Relaxed structures from a DFT study of Rh on Mo's site at the top of the slip by 1/2[11-1] on (112) in Mo (Im-3m)

They can include metastable forms and reference structures, such as a clean host or a free molecule. Learned potentials proposed many of the starting structures, and made any amorphous part.

A guest at one site (Mo101Rh), relaxed in r2SCAN with the slip held:
102
Lattice="0 -8.9119 0 8.1861 4.4559 0 0.6458 -2.228 22.0509" pbc="T T T"
Mo 3.638 -6.683 0.546
Mo 0.91 -2.229 0.548
Mo 3.638 -2.229 0.547
Mo 6.365 -2.227 0.548
Mo 6.367 2.229 0.549
Mo 0.912 -6.684 0.55
Mo 1.819 -4.455 1.835
Mo 4.549 -4.456 1.838
Mo 7.277 -4.456 1.837
Mo 1.819 -0.001 1.835
Mo 4.545 0.001 1.836
Mo 7.278 0 1.837
Mo 2.728 -6.684 3.127
Mo 2.729 -2.229 3.126
Mo 5.46 -2.228 3.126
Mo 8.184 -2.228 3.123
Mo 5.459 2.228 3.126
Mo 8.184 2.228 3.125
Mo 0.908 -8.912 4.42
Mo 0.908 -4.456 4.417
Mo 3.636 -4.456 4.412
Mo 6.371 -4.455 4.427
Mo 3.644 -0.001 4.399
Mo 6.364 0 4.411
Mo 1.819 -6.688 5.706
Mo 4.546 -6.684 5.704
Mo 1.818 -2.225 5.706
Mo 4.545 -2.228 5.704
Mo 7.28 -2.232 5.708
Mo 7.279 2.233 5.708
Mo 2.723 -4.457 6.98
Mo 5.443 -4.455 6.979
Mo 8.207 -4.456 7.002
Mo 2.735 0 6.957
Mo 5.456 0 6.981
Mo 8.18 0 6.959
Mo 0.907 -6.665 8.285
Mo 3.628 -6.706 8.269
Mo 0.912 -2.244 8.28
Mo 3.628 -2.206 8.268
Mo 6.378 -2.23 8.258
Mo 6.376 2.229 8.258
Rh 1.883 -8.911 9.453
Mo 1.813 -4.455 9.542
Mo 4.533 -4.454 9.536
Mo 7.255 0.002 9.546
Mo 7.202 -4.461 9.557
Mo 4.601 -0.001 9.553
Mo 1.528 -6.736 10.997
Mo 4.294 -6.644 11.049
Mo 4.287 -2.268 11.05
Mo 1.525 -2.176 10.997
Mo 7.033 -2.235 11.033
Mo 7.037 2.236 11.038
Mo 2.473 -8.911 12.249
Mo 2.456 -4.457 12.319
Mo 5.196 -4.457 12.313
Mo 7.917 -4.455 12.345
Mo 5.179 -0.001 12.291
Mo 7.941 0 12.305
Mo 0.652 -6.691 13.585
Mo 3.37 -6.686 13.586
Mo 6.101 -6.691 13.608
Mo 0.652 -2.222 13.586
Mo 3.37 -2.225 13.587
Mo 6.101 -2.22 13.606
Mo 1.56 -8.912 14.869
Mo 1.557 -4.456 14.866
Mo 4.286 -4.456 14.874
Mo 7.013 -4.455 14.876
Mo 4.274 0 14.856
Mo 7.014 0 14.863
Mo 2.464 -6.682 16.154
Mo 5.194 -6.684 16.156
Mo 2.464 -2.229 16.154
Mo 5.193 -2.228 16.155
Mo 7.924 -2.228 16.162
Mo 7.923 2.227 16.163
Mo 0.646 -8.911 17.444
Mo 3.377 -8.912 17.446
Mo 0.645 -4.456 17.444
Mo 3.374 -4.456 17.446
Mo 6.103 -0.001 17.445
Mo 6.102 -4.456 17.452
Mo 1.556 -6.684 18.736
Mo 4.284 -6.685 18.736
Mo 7.014 -6.684 18.736
Mo 1.556 -2.228 18.736
Mo 4.283 -2.227 18.735
Mo 7.011 -2.228 18.735
Mo 2.463 -8.911 20.023
Mo 2.464 -4.456 20.025
Mo 5.193 -4.457 20.023
Mo 7.924 -4.457 20.026
Mo 5.194 0 20.024
Mo 7.924 0 20.023
Mo 0.645 -6.684 21.31
Mo 3.375 -6.684 21.311
Mo 6.102 -6.685 21.312
Mo 0.645 -2.228 21.313
Mo 3.375 -2.227 21.311
Mo 6.105 -2.228 21.312

A guest at one site (Mo101Rh), relaxed in r2SCAN with the slip held:
102
Lattice="0 -8.9119 0 8.1861 4.4559 0 0.6458 -2.228 22.0509" pbc="T T T"
Mo 0.911 -6.684 0.547
Mo 3.636 -6.685 0.547
Mo 0.909 -2.228 0.546
Mo 3.638 -2.227 0.55
Mo 6.366 -2.228 0.547
Mo 6.369 2.228 0.548
Mo 1.819 -4.456 1.837
Mo 4.548 -4.457 1.835
Mo 7.277 -4.456 1.834
Mo 1.818 -0.001 1.838
Mo 4.549 0.001 1.835
Mo 7.277 0.001 1.834
Mo 2.73 -6.684 3.121
Mo 2.728 -2.228 3.124
Mo 5.465 -2.228 3.133
Mo 8.182 -2.228 3.122
Mo 5.453 2.228 3.123
Mo 8.187 2.228 3.127
Mo 0.909 -8.909 4.417
Mo 0.909 -4.458 4.417
Mo 3.639 -4.454 4.411
Mo 6.368 -4.454 4.416
Mo 3.639 -0.004 4.41
Mo 6.366 -0.001 4.415
Mo 1.826 -6.685 5.668
Mo 4.546 -6.684 5.706
Mo 1.816 -2.228 5.702
Mo 4.534 -2.228 5.704
Mo 7.301 -2.228 5.723
Mo 7.264 2.228 5.688
Mo 2.721 -4.487 6.981
Mo 5.468 -4.45 6.964
Mo 8.184 -4.482 6.978
Mo 2.72 0.032 6.981
Mo 5.469 -0.005 6.965
Mo 8.182 0.024 6.975
Rh 0.907 -6.684 8.224
Mo 3.669 -6.683 8.264
Mo 0.913 -2.228 8.261
Mo 3.632 -2.227 8.252
Mo 6.337 -2.228 8.255
Mo 6.372 2.227 8.278
Mo 4.51 -4.442 9.541
Mo 7.278 -4.4 9.497
Mo 7.278 -0.056 9.501
Mo 4.509 -0.018 9.54
Mo 1.859 -8.938 9.561
Mo 1.852 -4.426 9.554
Mo 1.57 -6.678 10.965
Mo 4.275 -6.686 11.035
Mo 4.291 -2.228 11.04
Mo 7.048 2.229 11.006
Mo 1.538 -2.232 11.064
Mo 6.983 -2.229 11.055
Mo 2.463 -8.906 12.301
Mo 2.464 -4.465 12.301
Mo 5.196 -4.464 12.322
Mo 7.922 -4.45 12.306
Mo 5.199 0.009 12.323
Mo 7.919 -0.004 12.309
Mo 0.648 -6.684 13.583
Mo 3.368 -6.685 13.593
Mo 6.107 -6.683 13.594
Mo 0.647 -2.228 13.605
Mo 3.375 -2.228 13.608
Mo 6.1 -2.227 13.607
Mo 1.554 -8.908 14.869
Mo 1.553 -4.459 14.87
Mo 4.284 -4.457 14.872
Mo 7.016 -4.455 14.873
Mo 4.283 0.002 14.871
Mo 7.015 -0.003 14.875
Mo 2.465 -6.683 16.156
Mo 5.195 -6.684 16.157
Mo 2.466 -2.227 16.16
Mo 5.193 -2.23 16.162
Mo 7.923 -2.227 16.158
Mo 7.92 2.228 16.16
Mo 0.646 -8.912 17.448
Mo 3.375 -8.911 17.449
Mo 0.647 -4.456 17.448
Mo 6.103 -4.455 17.449
Mo 6.102 0 17.449
Mo 3.374 -4.458 17.45
Mo 1.555 -6.684 18.737
Mo 4.284 -6.683 18.737
Mo 7.013 -6.685 18.738
Mo 1.555 -2.228 18.736
Mo 4.284 -2.228 18.738
Mo 7.013 -2.228 18.738
Mo 2.464 -8.912 20.025
Mo 2.465 -4.456 20.026
Mo 5.194 -4.457 20.026
Mo 7.923 -4.456 20.025
Mo 5.194 0 20.027
Mo 7.922 0 20.025
Mo 0.645 -6.684 21.313
Mo 3.375 -6.683 21.31
Mo 6.104 -6.683 21.313
Mo 0.646 -2.227 21.312
Mo 3.375 -2.229 21.31
Mo 6.102 -2.228 21.312

A guest at one site (Mo101Rh), relaxed in r2SCAN with the slip held:
102
Lattice="0 -8.9119 0 8.1861 4.4559 0 0.6458 -2.228 22.0509" pbc="T T T"
Mo 0.909 -6.684 0.547
Mo 3.639 -6.683 0.55
Mo 0.909 -2.228 0.548
Mo 3.637 -2.229 0.55
Mo 6.368 -2.228 0.547
Mo 6.368 2.228 0.547
Mo 1.818 -4.456 1.837
Mo 4.547 -4.456 1.832
Mo 7.284 -4.456 1.848
Mo 1.815 0.001 1.833
Mo 4.55 0 1.827
Mo 7.272 0 1.835
Mo 2.729 -6.686 3.125
Mo 2.73 -2.226 3.126
Mo 5.458 -2.23 3.12
Mo 8.185 -2.231 3.125
Mo 5.458 2.23 3.121
Mo 8.185 2.231 3.125
Mo 0.935 -8.913 4.447
Mo 0.897 -4.455 4.4
Mo 3.64 -4.456 4.408
Mo 6.346 -4.456 4.423
Mo 3.646 0.001 4.374
Mo 6.366 -0.001 4.414
Mo 1.819 -6.652 5.683
Mo 4.537 -6.72 5.713
Mo 1.822 -2.258 5.685
Mo 4.536 -2.193 5.712
Mo 7.287 -2.236 5.695
Mo 7.286 2.235 5.695
Mo 2.736 -4.455 6.962
Mo 5.444 -4.456 6.974
Mo 8.151 -4.455 6.961
Rh 2.719 0.001 6.976
Mo 5.494 -0.001 6.963
Mo 8.2 -0.001 6.978
Mo 0.925 -6.715 8.225
Mo 0.922 -2.196 8.225
Mo 3.639 -6.66 8.271
Mo 3.642 -2.251 8.273
Mo 6.349 -2.229 8.257
Mo 6.352 2.227 8.257
Mo 1.846 -4.455 9.53
Mo 7.303 -4.454 9.53
Mo 4.513 0.002 9.479
Mo 7.303 0 9.525
Mo 1.79 -8.913 9.561
Mo 4.531 -4.46 9.557
Mo 1.547 -6.699 11.025
Mo 4.296 -6.701 11.025
Mo 1.551 -2.212 11.026
Mo 4.293 -2.214 11.024
Mo 7.01 -2.225 11.035
Mo 7.007 2.227 11.035
Mo 2.465 -8.913 12.322
Mo 2.469 -4.457 12.297
Mo 5.194 -4.455 12.329
Mo 7.923 -4.456 12.315
Mo 5.187 0.002 12.304
Mo 7.923 0 12.31
Mo 0.646 -6.683 13.603
Mo 3.373 -6.683 13.6
Mo 6.104 -6.685 13.604
Mo 0.646 -2.23 13.602
Mo 3.375 -2.227 13.6
Mo 6.104 -2.227 13.602
Mo 1.554 -8.911 14.874
Mo 1.556 -4.455 14.87
Mo 4.285 -4.456 14.873
Mo 7.013 -4.457 14.878
Mo 4.286 -0.001 14.877
Mo 7.01 0 14.872
Mo 2.465 -6.684 16.161
Mo 5.192 -6.684 16.162
Mo 2.465 -2.228 16.161
Mo 5.194 -2.228 16.161
Mo 7.922 -2.227 16.161
Mo 7.923 2.227 16.162
Mo 0.646 -4.457 17.448
Mo 3.373 -4.456 17.449
Mo 6.103 -4.456 17.45
Mo 0.646 -8.912 17.451
Mo 3.373 -8.911 17.451
Mo 6.105 0 17.451
Mo 1.555 -6.684 18.737
Mo 4.285 -6.684 18.739
Mo 7.013 -6.685 18.739
Mo 1.555 -2.227 18.739
Mo 4.284 -2.228 18.738
Mo 7.012 -2.228 18.739
Mo 2.465 -8.912 20.028
Mo 2.465 -4.455 20.026
Mo 5.194 -4.458 20.025
Mo 7.922 -4.456 20.027
Mo 5.193 0.001 20.025
Mo 7.923 0.001 20.027
Mo 0.648 -6.683 21.313
Mo 3.374 -6.684 21.311
Mo 6.104 -6.683 21.316
Mo 0.645 -2.228 21.312
Mo 3.374 -2.229 21.313
Mo 6.102 -2.229 21.313

A guest at one site (Mo101Rh), relaxed in r2SCAN with the slip held:
102
Lattice="0 -8.9119 0 8.1861 4.4559 0 0.6458 -2.228 22.0509" pbc="T T T"
Rh 0.91 -6.684 0.54
Mo 3.676 -6.684 0.543
Mo 0.908 -2.228 0.545
Mo 3.629 -2.228 0.543
Mo 6.33 -2.228 0.546
Mo 6.376 2.228 0.548
Mo 4.534 -4.46 1.832
Mo 1.819 -4.425 1.846
Mo 7.291 -4.42 1.811
Mo 1.82 -0.031 1.848
Mo 4.533 0.004 1.831
Mo 7.291 -0.036 1.812
Mo 2.702 -6.683 3.078
Mo 2.738 -2.228 3.129
Mo 5.459 -2.227 3.113
Mo 5.48 2.228 3.105
Mo 8.185 2.227 3.119
Mo 8.18 -2.229 3.152
Mo 0.909 -8.911 4.403
Mo 0.909 -4.457 4.402
Mo 3.639 -4.458 4.402
Mo 6.367 -4.458 4.403
Mo 3.64 0.003 4.403
Mo 6.367 0.001 4.403
Mo 1.823 -6.684 5.691
Mo 4.541 -6.684 5.675
Mo 1.819 -2.228 5.689
Mo 4.554 -2.228 5.69
Mo 7.273 -2.228 5.7
Mo 7.277 2.228 5.694
Mo 2.73 -4.457 6.961
Mo 5.456 -4.456 6.963
Mo 8.186 -4.455 6.962
Mo 2.73 0 6.963
Mo 5.456 0.001 6.963
Mo 8.187 -0.001 6.961
Mo 6.366 2.227 8.247
Mo 0.912 -6.684 8.252
Mo 3.64 -6.683 8.25
Mo 0.909 -2.228 8.254
Mo 3.634 -2.228 8.251
Mo 6.367 -2.228 8.251
Mo 1.817 -8.911 9.531
Mo 1.818 -4.456 9.533
Mo 4.547 -4.455 9.531
Mo 7.277 -4.457 9.535
Mo 4.552 -0.003 9.534
Mo 7.276 0.004 9.532
Mo 1.553 -6.684 11.038
Mo 4.284 -6.682 11.035
Mo 1.558 -2.228 11.038
Mo 4.284 -2.23 11.035
Mo 7.01 -2.226 11.035
Mo 7.015 2.226 11.037
Mo 2.466 -8.912 12.317
Mo 2.464 -4.455 12.319
Mo 5.195 -4.456 12.318
Mo 7.923 -4.456 12.317
Mo 5.191 0 12.32
Mo 7.923 0 12.318
Mo 0.645 -6.684 13.608
Mo 3.375 -6.682 13.605
Mo 6.103 -6.683 13.606
Mo 0.645 -2.227 13.608
Mo 3.376 -2.23 13.606
Mo 6.103 -2.228 13.606
Mo 1.556 -8.912 14.878
Mo 1.556 -4.456 14.877
Mo 4.286 -4.456 14.882
Mo 7.01 -4.455 14.879
Mo 4.283 0 14.878
Mo 7.014 0 14.878
Mo 2.465 -6.683 16.168
Mo 5.194 -6.685 16.165
Mo 2.465 -2.228 16.168
Mo 5.194 -2.228 16.166
Mo 7.922 -2.228 16.165
Mo 7.922 2.228 16.165
Mo 3.377 -8.912 17.445
Mo 0.64 -8.912 17.452
Mo 0.645 -4.455 17.456
Mo 3.373 -4.457 17.451
Mo 6.113 -4.457 17.469
Mo 6.098 0 17.454
Mo 1.556 -6.686 18.745
Mo 4.286 -6.682 18.742
Mo 7.01 -6.68 18.744
Mo 1.556 -2.227 18.745
Mo 4.286 -2.23 18.742
Mo 7.011 -2.231 18.744
Mo 2.471 -8.912 19.989
Mo 2.467 -4.455 20.025
Mo 5.171 -4.455 20.042
Mo 5.191 0 20.032
Mo 7.913 0 20.015
Mo 7.949 -4.457 20.068
Mo 0.646 -6.652 21.295
Mo 3.361 -6.719 21.331
Mo 6.117 -6.681 21.311
Mo 0.647 -2.259 21.296
Mo 3.359 -2.192 21.331
Mo 6.117 -2.232 21.312

A guest at one site (Mo101Rh), relaxed in r2SCAN with the slip held:
102
Lattice="0 -8.9119 0 8.1861 4.4559 0 0.6458 -2.228 22.0509" pbc="T T T"
Mo 3.624 -6.68 0.544
Mo 3.624 -2.231 0.545
Mo 6.381 -2.192 0.524
Mo 6.382 2.192 0.524
Mo 0.91 -6.716 0.561
Mo 0.908 -2.197 0.559
Mo 1.793 -4.455 1.789
Mo 4.571 -4.456 1.816
Mo 7.275 -4.457 1.831
Mo 1.828 0 1.841
Mo 4.55 0 1.826
Mo 7.27 0 1.865
Mo 2.731 -6.681 3.115
Mo 2.731 -2.231 3.114
Mo 5.456 -2.23 3.116
Mo 8.185 -2.227 3.114
Mo 5.456 2.23 3.116
Mo 8.185 2.227 3.114
Mo 0.911 -8.912 4.403
Mo 0.913 -4.456 4.406
Mo 3.629 -4.455 4.389
Mo 6.368 -4.456 4.406
Mo 3.643 0 4.404
Mo 6.365 0 4.413
Mo 1.82 -6.683 5.691
Mo 4.547 -6.684 5.692
Mo 1.819 -2.228 5.691
Mo 4.547 -2.228 5.692
Mo 7.277 -2.229 5.69
Mo 7.277 2.229 5.689
Mo 2.731 -4.457 6.962
Mo 5.456 -4.455 6.959
Mo 8.186 -4.456 6.964
Mo 2.727 0 6.963
Mo 5.459 0 6.963
Mo 8.185 0 6.963
Mo 0.911 -2.228 8.25
Mo 0.91 -6.684 8.25
Mo 3.639 -6.683 8.25
Mo 3.636 -2.229 8.251
Mo 6.367 -2.23 8.255
Mo 6.366 2.231 8.254
Mo 1.822 -8.91 9.533
Mo 1.819 -4.457 9.533
Mo 4.544 -4.455 9.533
Mo 7.276 -4.458 9.534
Mo 4.548 0 9.532
Mo 7.279 0 9.533
Mo 1.553 -6.684 11.037
Mo 4.284 -6.684 11.039
Mo 1.556 -2.226 11.036
Mo 4.288 -2.229 11.037
Mo 7.013 -2.227 11.038
Mo 7.01 2.226 11.038
Mo 2.465 -8.915 12.316
Mo 2.465 -4.454 12.315
Mo 5.195 -4.455 12.319
Mo 7.921 -4.455 12.321
Mo 5.192 -0.001 12.32
Mo 7.922 0.001 12.32
Mo 0.647 -6.684 13.607
Mo 3.372 -6.684 13.607
Mo 6.105 -6.684 13.607
Mo 0.646 -2.228 13.606
Mo 3.376 -2.229 13.611
Mo 6.101 -2.227 13.609
Mo 1.555 -8.913 14.881
Mo 1.555 -4.455 14.88
Mo 4.285 -4.456 14.878
Mo 7.013 -4.456 14.879
Mo 4.285 0 14.879
Mo 7.012 -0.001 14.879
Mo 2.467 -6.684 16.157
Mo 5.188 -6.684 16.166
Mo 2.464 -2.228 16.164
Mo 5.202 -2.229 16.181
Mo 7.919 -2.227 16.165
Mo 7.921 2.228 16.168
Mo 0.647 -8.911 17.457
Mo 3.376 -8.914 17.454
Mo 0.647 -4.457 17.457
Mo 3.375 -4.454 17.454
Mo 6.101 -4.452 17.456
Mo 6.101 -0.003 17.455
Mo 1.562 -6.683 18.705
Mo 4.282 -6.684 18.745
Mo 7.003 -6.684 18.729
Mo 1.557 -2.227 18.739
Mo 4.261 -2.228 18.754
Mo 7.039 -2.229 18.781
Mo 2.449 -8.876 20.046
Mo 2.45 -4.492 20.047
Mo 5.208 -4.453 20.025
Mo 7.923 -4.487 20.011
Mo 5.208 -0.004 20.026
Mo 7.922 0.032 20.01
Rh 0.646 -6.684 21.311
Mo 3.412 -6.684 21.309
Mo 6.111 -6.684 21.314
Mo 0.646 -2.228 21.311
Mo 3.366 -2.228 21.307
Mo 6.066 -2.228 21.312
